Relaxed structures from a DFT study of randomly placed Ti atoms on Ta sites in Ta2N (P-3m1); 3.0 per 100 lattice sites, or 5% of the Ta sites

They can include metastable forms, forms that only their symmetry keeps from distorting, and reference structures, such as a clean host or a free molecule. Many lattices were held, and may come from another functional. Learned potentials proposed many of the starting structures, and made any amorphous part.

A periodic cell (66 N, 126 Ta and 6 Ti atoms), relaxed in PBEsol with the lattice free:
198
Lattice="6.1523 -5.3204 9.6213 9.2186 10.6522 0.012 -7.68 7.9986 9.6262" pbc="T T T"
Ta -0.004 1.772 1.22
Ta 4.615 4.437 1.233
Ta 6.142 7.089 1.237
Ta 7.68 9.756 1.238
Ta 1.547 0.892 3.583
Ta 4.622 0.891 3.581
Ta 0.007 3.559 3.591
Ta 3.08 3.562 3.592
Ta 6.157 3.565 3.583
Ta 1.547 6.224 3.594
Ta 4.628 6.224 3.592
Ti 7.689 6.217 3.636
Ta 3.086 8.884 3.598
Ta 6.156 8.881 3.6
Ta 9.219 8.878 3.601
Ta 4.615 11.542 3.601
Ta 7.685 11.546 3.605
N 3.078 -0.001 4.807
N -1.538 2.667 4.816
N 1.539 2.665 4.813
N 4.625 2.663 4.798
N 0.002 5.334 4.818
N 3.08 5.337 4.816
N 6.177 5.346 4.799
N 9.192 5.34 4.799
N 1.54 7.996 4.823
N 4.614 8.021 4.833
N 7.681 7.955 4.8
N 10.764 7.991 4.812
N 3.1 10.64 4.839
N 6.121 10.638 4.836
N 9.221 10.653 4.821
N 4.609 13.316 4.827
Ta 1.534 -0.893 6.031
Ta 4.611 -0.891 6.034
Ta -0.002 1.771 6.036
Ta 3.075 1.774 6.03
Ta 6.146 1.772 6.033
Ta -1.542 4.438 6.04
Ta 1.536 4.439 6.039
Ta 4.615 4.438 6.027
Ta 7.681 4.439 6.036
Ta -0.004 7.107 6.049
Ta 3.077 7.107 6.043
Ta 6.142 7.103 6.035
Ta 9.212 7.098 6.035
Ta 12.29 7.098 6.042
Ta 1.538 9.769 6.048
Ti 4.606 9.763 5.998
Ta 7.673 9.756 6.036
Ta 3.068 12.419 6.048
Ta 6.14 12.417 6.049
Ta 4.602 15.088 6.053
Ta 3.085 -1.763 8.397
Ta 6.161 -1.769 8.396
Ta 1.547 0.901 8.398
Ta 4.623 0.898 8.4
Ta 7.7 0.896 8.399
Ta -3.068 3.573 8.41
Ta 0.008 3.566 8.402
Ta 3.084 3.564 8.4
Ta 6.157 3.561 8.4
Ta 9.233 3.559 8.406
Ta 12.303 3.56 8.409
Ta -4.599 6.232 8.406
Ta -1.531 6.232 8.411
Ta 1.542 6.229 8.408
Ta 4.618 6.229 8.4
Ta 7.694 6.223 8.404
Ta 10.767 6.224 8.406
Ta 13.841 6.222 8.41
Ta -3.065 8.892 8.4
Ta 0.004 8.893 8.426
Ta 3.079 8.89 8.401
Ta 6.153 8.89 8.399
Ta 9.229 8.888 8.409
Ta -1.527 11.553 8.404
Ta 1.543 11.552 8.415
Ta 4.615 11.556 8.401
Ta 7.686 11.553 8.405
Ta 0.004 14.209 8.412
Ta 3.073 14.217 8.422
N 4.615 -2.654 9.621
N 7.702 -2.655 9.619
N 3.078 0.009 9.625
N 6.154 0.006 9.622
N 9.231 -0.006 9.623
N -1.533 2.673 9.626
N 1.54 2.672 9.626
N 4.614 2.671 9.627
N 7.686 2.671 9.625
N 10.771 2.658 9.632
N 0.001 5.335 9.631
N 3.078 5.336 9.627
N 6.148 5.334 9.629
N 9.224 5.333 9.63
N 12.299 5.333 9.633
N -3.07 5.37 9.644
N -7.672 8 9.625
N -4.577 7.987 9.642
N -1.568 7.989 9.645
N 1.546 8.002 9.632
N 4.612 7.999 9.63
N 7.678 7.999 9.627
N 10.76 7.995 9.633
N -3.069 10.664 9.632
N 3.076 10.663 9.634
N 6.145 10.659 9.631
N 9.219 10.662 9.633
N -1.509 13.308 9.65
N 4.607 13.317 9.636
N 0.003 15.983 9.639
N 3.068 15.985 9.647
N -0.006 10.703 9.651
N 1.51 13.311 9.652
Ta 7.686 -0.887 10.847
Ta 9.217 1.776 10.845
Ta -6.139 7.11 10.847
Ti -3.075 7.11 10.804
Ta -0.011 7.112 10.848
Ta -1.534 9.768 10.85
Ti -0.004 12.435 10.815
Ta 4.609 -0.884 10.85
Ta -0.004 1.78 10.851
Ta 3.071 1.779 10.851
Ta 6.146 1.778 10.852
Ta -1.545 4.45 10.85
Ta 1.533 4.444 10.853
Ta 4.608 4.441 10.855
Ta 7.679 4.441 10.854
Ta 10.755 4.44 10.853
Ta 3.07 7.107 10.855
Ta 6.144 7.106 10.855
Ta 9.215 7.105 10.856
Ta 12.293 7.104 10.857
Ta -4.607 9.764 10.851
Ta 1.526 9.777 10.851
Ta 4.604 9.771 10.858
Ta 7.678 9.767 10.859
Ta 10.752 9.768 10.86
Ta 3.059 12.438 10.861
Ta 6.139 12.432 10.857
Ta 1.534 15.09 10.87
Ta 4.614 15.101 10.856
Ta 3.084 -1.758 13.213
Ta 1.549 0.912 13.221
Ta 4.621 0.908 13.218
Ta 0.019 3.566 13.221
Ta 3.083 3.574 13.228
Ta 6.158 3.567 13.221
Ta -4.598 6.225 13.201
Ta -1.513 6.223 13.213
Ta 1.556 6.225 13.225
Ta 4.616 6.226 13.229
Ta 7.698 6.224 13.228
Ta 0.016 8.888 13.212
Ta 3.084 8.885 13.223
Ta 6.151 8.884 13.228
Ta 9.228 8.892 13.224
Ta 1.547 11.557 13.211
Ta 4.623 11.552 13.224
Ta 7.692 11.555 13.226
Ta 3.07 14.211 13.22
Ta 6.157 14.221 13.219
N 3.078 0.014 14.441
N -1.529 2.677 14.438
N 4.615 2.681 14.448
N -3.063 5.337 14.436
N -1.523 7.997 14.439
N 7.688 7.997 14.45
N 0.009 10.663 14.438
N 3.069 10.664 14.44
N 4.613 13.328 14.442
N 1.544 2.71 14.461
N 0.033 5.327 14.455
N 6.15 5.336 14.451
N 3.058 5.352 14.474
N 1.568 7.983 14.458
N 4.585 7.983 14.464
N 6.15 10.66 14.45
N 9.226 10.666 14.451
Ti 1.543 4.455 15.616
Ti 3.072 7.103 15.621
Ta 0.006 1.79 15.662
Ta 3.067 1.79 15.664
Ta -1.525 4.449 15.66
Ta 4.597 4.456 15.669
Ta 0.012 7.104 15.662
Ta 6.139 7.111 15.668
Ta 1.538 9.763 15.668
Ta 4.605 9.766 15.668
Ta 7.683 9.771 15.671
Ta 3.065 12.437 15.662
Ta 6.144 12.435 15.673
Ta 0.02 3.566 18.024
Ta 1.553 6.232 18.012
Ta 3.095 8.892 18.03
Ta 7.696 11.557 18.039

A periodic cell (66 N, 126 Ta and 6 Ti atoms), relaxed in PBEsol with the lattice free:
198
Lattice="10.7463 7.9688 -0.0057 -4.6216 7.9842 9.6433 7.6819 -7.9831 9.6317" pbc="T T T"
Ta 3.078 1.771 1.229
Ta 4.607 4.429 1.225
Ta 7.681 4.41 1.217
Ta 9.212 7.078 1.221
Ta 3.07 -1.782 3.594
Ta 1.531 0.882 3.587
Ta 4.604 0.881 3.594
Ta 7.679 0.879 3.581
Ta -0.008 3.549 3.587
Ta 3.066 3.544 3.595
Ta 6.142 3.54 3.585
Ta 9.216 3.535 3.577
Ta 4.599 6.204 3.587
Ta 7.673 6.199 3.584
Ta 10.751 6.191 3.59
Ta 9.206 8.855 3.581
N 4.579 -2.683 4.837
N 3.07 -0.008 4.82
N 6.15 -0.002 4.816
N 9.219 -0.004 4.816
N 10.75 2.644 4.82
N 1.528 2.657 4.817
N 4.613 2.652 4.819
N 7.679 2.652 4.814
N -0.009 5.321 4.82
N 3.064 5.328 4.822
N 6.139 5.314 4.816
N 9.212 5.3 4.81
N 12.315 5.289 4.828
N 4.597 7.977 4.817
N 7.668 7.972 4.814
N 10.747 7.968 4.814
N 9.206 10.628 4.812
Ta 6.135 -3.56 6.04
Ta 4.61 -0.899 6.047
Ta 7.683 -0.892 6.048
Ta 3.068 1.768 6.045
Ta 9.219 1.767 6.049
Ta 12.307 1.763 6.035
Ta -1.542 4.434 6.05
Ta 1.531 4.431 6.048
Ta 4.603 4.427 6.044
Ta 7.68 4.422 6.047
Ta 10.76 4.423 6.036
Ti 13.824 4.41 5.994
Ta 6.134 7.086 6.049
Ta 9.209 7.082 6.038
Ta 12.285 7.069 6.041
Ta 7.672 9.744 6.043
Ta -0.002 1.771 6.051
Ta 6.144 1.765 6.052
Ta -0.003 7.094 6.054
Ta 3.065 7.091 6.058
Ta 4.598 9.748 6.054
Ta 7.676 -4.437 8.4
Ta 3.067 -1.77 8.4
Ta 6.138 -1.767 8.4
Ta 9.208 -1.77 8.404
Ta 12.288 -1.782 8.394
Ta 1.527 0.889 8.413
Ta 4.609 0.886 8.408
Ta 10.737 0.875 8.4
Ta 13.817 0.88 8.379
Ta 16.888 0.872 8.387
Ta -0.016 3.547 8.415
Ta 3.061 3.548 8.41
Ta 6.138 3.54 8.408
Ta 9.199 3.533 8.405
Ta 12.281 3.538 8.388
Ta 15.351 3.537 8.384
Ta -1.552 6.208 8.416
Ta 1.526 6.217 8.415
Ta 4.592 6.216 8.417
Ta 7.665 6.201 8.41
Ta 10.741 6.196 8.4
Ta -0.004 8.867 8.414
Ta 6.112 8.86 8.416
Ta 9.194 8.856 8.408
Ta 4.583 11.51 8.417
Ta 7.652 11.513 8.414
Ta 6.126 14.176 8.412
Ti 7.674 0.883 8.45
Ti 3.061 8.868 8.463
N 6.136 -5.319 9.625
N 9.218 -5.322 9.632
N 4.608 -2.667 9.626
N 7.677 -2.66 9.629
N 10.756 -2.66 9.624
N 13.828 -2.673 9.626
N 3.068 -0.005 9.632
N 6.169 0.013 9.617
N 9.184 0.012 9.616
N 12.292 -0.003 9.62
N 15.354 -0.011 9.624
N 18.422 -0.013 9.621
N 7.671 2.625 9.619
N 13.818 2.643 9.621
N 1.526 2.663 9.641
N 4.601 2.658 9.637
N 10.75 2.656 9.623
N -0.009 5.323 9.64
N 3.06 5.323 9.643
N 6.128 5.316 9.637
N 9.206 5.312 9.632
N 12.278 5.309 9.63
N -1.544 7.983 9.641
N 1.554 7.997 9.626
N 4.57 8.015 9.642
N 7.658 7.975 9.639
N 10.736 7.969 9.633
N -0.006 10.639 9.641
N 3.079 10.595 9.638
N 9.194 10.628 9.639
N 4.583 13.291 9.633
N 7.661 13.286 9.641
N 6.098 10.614 9.655
Ta 10.747 -0.889 10.849
Ti 4.588 9.743 10.818
Ta 7.682 -6.211 10.854
Ta 6.144 -3.55 10.857
Ta 9.219 -3.55 10.859
Ta 4.612 -0.885 10.853
Ta 7.679 -0.887 10.857
Ta 13.822 -0.9 10.854
Ta 3.066 1.771 10.866
Ta 6.143 1.767 10.861
Ta 9.209 1.766 10.857
Ta 12.283 1.763 10.852
Ta 15.355 1.76 10.851
Ta -1.544 4.434 10.871
Ta 1.529 4.435 10.869
Ta 4.599 4.43 10.87
Ta 7.668 4.422 10.858
Ta 10.743 4.423 10.859
Ta 13.819 4.422 10.853
Ta -3.082 7.095 10.867
Ta -0.003 7.098 10.865
Ta 3.067 7.102 10.866
Ta 6.122 7.093 10.863
Ta 9.2 7.084 10.864
Ta 12.28 7.082 10.857
Ta 7.655 9.745 10.866
Ta 10.736 9.741 10.861
Ta 1.538 9.751 10.866
Ta 6.124 12.395 10.864
Ta 6.134 -1.774 13.223
Ta 9.209 -1.775 13.221
Ta 1.514 0.889 13.237
Ta 4.592 0.885 13.226
Ta 7.67 0.889 13.226
Ta 10.743 0.884 13.22
Ta 13.814 0.878 13.216
Ta -0.02 3.544 13.241
Ta 3.05 3.543 13.239
Ta 6.129 3.548 13.232
Ta 12.275 3.542 13.22
Ta 15.346 3.535 13.217
Ta 9.205 3.553 13.232
Ta 1.513 6.201 13.244
Ta 4.591 6.208 13.229
Ta 7.672 6.208 13.232
Ta 10.734 6.212 13.231
Ta 13.806 6.197 13.218
Ta 6.136 8.859 13.229
Ta 9.204 8.863 13.24
Ta 7.665 11.515 13.234
N 13.807 2.647 14.45
N 4.6 -2.659 14.451
N 3.058 0.001 14.459
N 6.136 -0.003 14.454
N 9.211 -0.003 14.452
N 1.491 2.643 14.479
N 4.595 2.656 14.456
N 7.678 2.657 14.459
N 10.743 2.655 14.452
N 3.055 5.324 14.466
N 6.134 5.323 14.456
N 12.273 5.317 14.454
N 9.207 5.351 14.473
N 7.688 7.966 14.472
N 10.713 7.991 14.485
N 9.222 10.644 14.482
Ti 9.208 7.094 15.633
Ti 10.728 9.743 15.636
Ta 4.6 -0.888 15.684
Ta 3.054 1.774 15.683
Ta 6.136 1.771 15.681
Ta 9.21 1.768 15.689
Ta 4.598 4.43 15.683
Ta 7.677 4.437 15.68
Ta 10.737 4.429 15.681
Ta 13.813 4.425 15.676
Ta 6.139 7.094 15.687
Ta 12.258 7.093 15.678
Ta 4.598 0.885 18.047
Ta 6.131 3.545 18.044
Ta 9.212 3.538 18.043
Ta 10.735 6.204 18.029

A periodic cell (66 N, 126 Ta and 6 Ti atoms), relaxed in PBEsol with the lattice free:
198
Lattice="-6.1298 5.3223 9.6245 -10.7602 -7.9805 -4.8338 3.0882 -10.6387 9.6353" pbc="T T T"
Ta -12.28 -7.09 -1.254
Ta -10.73 -9.763 -1.246
Ta -9.204 -7.101 -1.243
Ta -7.674 -4.434 -1.238
Ta -4.603 -4.433 -1.234
N -9.194 -10.654 -0.044
N -10.754 -7.984 -0.023
N -7.682 -8.015 -0.033
N -12.291 -5.319 -0.02
N -9.226 -5.32 -0.023
N -6.145 -5.323 -0.012
N -4.606 -2.656 -0.01
Ta -7.694 -11.526 1.203
Ta -9.222 -8.875 1.201
Ta -6.158 -8.874 1.21
Ta -10.762 -6.21 1.209
Ta -7.69 -6.217 1.205
Ta -4.614 -6.21 1.218
Ta -9.23 -3.549 1.211
Ta -6.151 -3.547 1.218
Ta -3.078 -3.545 1.219
Ta -4.607 -0.882 1.214
Ta -1.544 -0.882 1.215
Ta -7.674 -15.076 3.578
Ta -9.203 -12.417 3.58
Ta -6.137 -12.418 3.582
Ta -10.737 -9.753 3.571
Ta -7.667 -9.754 3.576
Ta -4.594 -9.755 3.578
Ta -12.274 -7.092 3.577
Ta -9.203 -7.093 3.572
Ta -6.129 -7.092 3.578
Ta -3.053 -7.093 3.586
Ta -13.814 -4.432 3.565
Ta -10.743 -4.432 3.573
Ta -7.667 -4.429 3.574
Ta -4.59 -4.43 3.58
Ta -1.511 -4.434 3.588
Ta -9.204 -1.77 3.575
Ta -6.128 -1.761 3.585
Ta -3.052 -1.771 3.582
Ta -4.597 0.89 3.59
N -6.14 -15.959 4.802
N -10.718 -13.311 4.817
N -7.699 -13.317 4.815
N -4.605 -13.302 4.804
N -12.273 -10.64 4.803
N -9.211 -10.641 4.804
N -6.141 -10.644 4.805
N -3.062 -10.64 4.809
N -13.82 -7.969 4.803
N -10.743 -7.983 4.803
N -7.68 -7.985 4.806
N -4.6 -7.98 4.807
N -1.516 -7.98 4.818
N -12.291 -5.32 4.804
N -9.21 -5.32 4.801
N -6.135 -5.318 4.804
N -3.061 -5.316 4.81
N 0.04 -5.303 4.8
N -13.822 -2.66 4.794
N -10.753 -2.661 4.802
N -7.671 -2.654 4.805
N -4.596 -2.654 4.812
N -1.522 -2.657 4.811
N -9.207 0.005 4.803
N -6.134 0.033 4.825
N -3.063 0.003 4.814
Ta -7.689 -16.843 6.02
Ti -9.214 -14.194 5.975
Ta -6.153 -14.187 6.029
Ta -10.749 -11.535 6.036
Ta -7.685 -11.535 6.031
Ta -4.607 -11.528 6.031
Ta -1.53 -11.524 6.044
Ta -12.291 -8.866 6.035
Ta -9.219 -8.869 6.041
Ta -6.142 -8.869 6.029
Ta -3.069 -8.864 6.037
Ta -13.829 -6.201 6.04
Ta -10.755 -6.208 6.032
Ta -7.678 -6.206 6.028
Ta -4.603 -6.203 6.038
Ta -1.527 -6.199 6.036
Ta 1.539 -6.203 6.045
Ta -15.368 -3.544 6.026
Ta -12.29 -3.545 6.034
Ta -9.215 -3.544 6.027
Ta -6.142 -3.545 6.034
Ta -3.066 -3.541 6.043
Ta 0.011 -3.545 6.033
Ta -13.829 -0.889 6.026
Ta -10.751 -0.882 6.025
Ta -7.672 -0.876 6.031
Ta -4.61 -0.877 6.041
Ta -1.535 -0.885 6.046
Ti -6.14 1.776 5.988
Ta -3.079 1.779 6.04
Ta 0.007 -8.864 6.056
Ta -10.735 -15.072 8.38
Ta -7.662 -15.073 8.377
Ta -12.263 -12.405 8.383
Ta -9.2 -12.406 8.377
Ta -6.127 -12.414 8.389
Ta -3.05 -12.41 8.4
Ta 0.031 -12.405 8.402
Ti -10.736 -9.75 8.435
Ta -7.669 -9.753 8.392
Ta -4.586 -9.752 8.397
Ta -1.503 -9.752 8.402
Ta -13.797 -9.744 8.384
Ti -15.336 -7.084 8.426
Ta -12.275 -7.093 8.383
Ta -9.205 -7.1 8.391
Ta -6.123 -7.092 8.394
Ta -3.046 -7.09 8.398
Ta 0.033 -7.095 8.41
Ti -13.81 -4.44 8.429
Ta -10.742 -4.436 8.388
Ta -7.661 -4.432 8.393
Ta -4.584 -4.428 8.401
Ta -1.505 -4.435 8.411
Ta -12.276 -1.779 8.385
Ta -9.199 -1.773 8.392
Ta -6.122 -1.766 8.395
Ta -3.047 -1.771 8.409
Ta -7.656 0.892 8.383
Ta -4.585 0.891 8.393
Ta -6.123 3.558 8.391
Ti 1.56 -9.746 8.457
N -10.741 -13.3 9.612
N -7.672 -13.299 9.612
N -4.596 -13.297 9.623
N -12.26 -10.626 9.599
N -9.23 -10.63 9.594
N -6.132 -10.639 9.618
N -3.053 -10.636 9.626
N 0.043 -10.62 9.614
N 3.07 -10.63 9.62
N -13.835 -7.962 9.591
N -10.747 -8.005 9.592
N -7.668 -7.98 9.618
N -4.59 -7.978 9.625
N -1.514 -7.979 9.629
N 1.552 -7.979 9.631
N -12.305 -5.31 9.592
N -9.207 -5.322 9.613
N -6.13 -5.32 9.623
N -3.051 -5.32 9.632
N -10.743 -2.662 9.614
N -7.666 -2.658 9.623
N -4.594 -2.652 9.632
N -9.193 0.006 9.616
N -6.129 0.008 9.626
N -7.655 2.659 9.623
N -4.597 2.663 9.626
Ta -9.212 -14.185 10.843
Ta -10.747 -11.52 10.832
Ta -7.683 -11.522 10.837
Ta -12.284 -8.86 10.827
Ta -9.217 -8.867 10.836
Ta -6.138 -8.866 10.848
Ta -10.755 -6.211 10.83
Ta -7.677 -6.207 10.848
Ta -9.211 -3.549 10.845
Ta -4.601 -11.525 10.853
Ta -3.06 -8.864 10.857
Ta 0.02 -8.862 10.853
Ta -4.598 -6.205 10.854
Ta -1.517 -6.207 10.857
Ta -6.135 -3.547 10.852
Ta -3.06 -3.547 10.859
Ta -7.668 -0.883 10.852
Ta -4.601 -0.885 10.861
Ta -6.132 1.777 10.866
Ta -12.268 -12.41 13.201
Ta -9.189 -12.412 13.205
Ta -10.726 -9.751 13.197
Ta -7.65 -9.748 13.206
Ta -4.574 -9.745 13.22
Ta -9.187 -7.091 13.203
Ta -6.105 -7.091 13.22
Ta -3.042 -7.091 13.226
Ta -7.646 -4.429 13.213
Ta -4.574 -4.428 13.217
Ta -6.109 -1.761 13.216
N -9.198 -10.636 14.431
N -7.656 -7.975 14.438
N -6.114 -5.315 14.447
N -3.047 -5.314 14.448
N -4.581 -2.653 14.443
N -4.558 -7.983 14.464
N -1.53 -7.986 14.459
Ta -9.202 -8.863 15.659
Ta -6.119 -8.86 15.666
Ta -4.586 -6.207 15.683
Ta -1.524 -6.208 15.677
Ta -3.051 -3.54 15.678
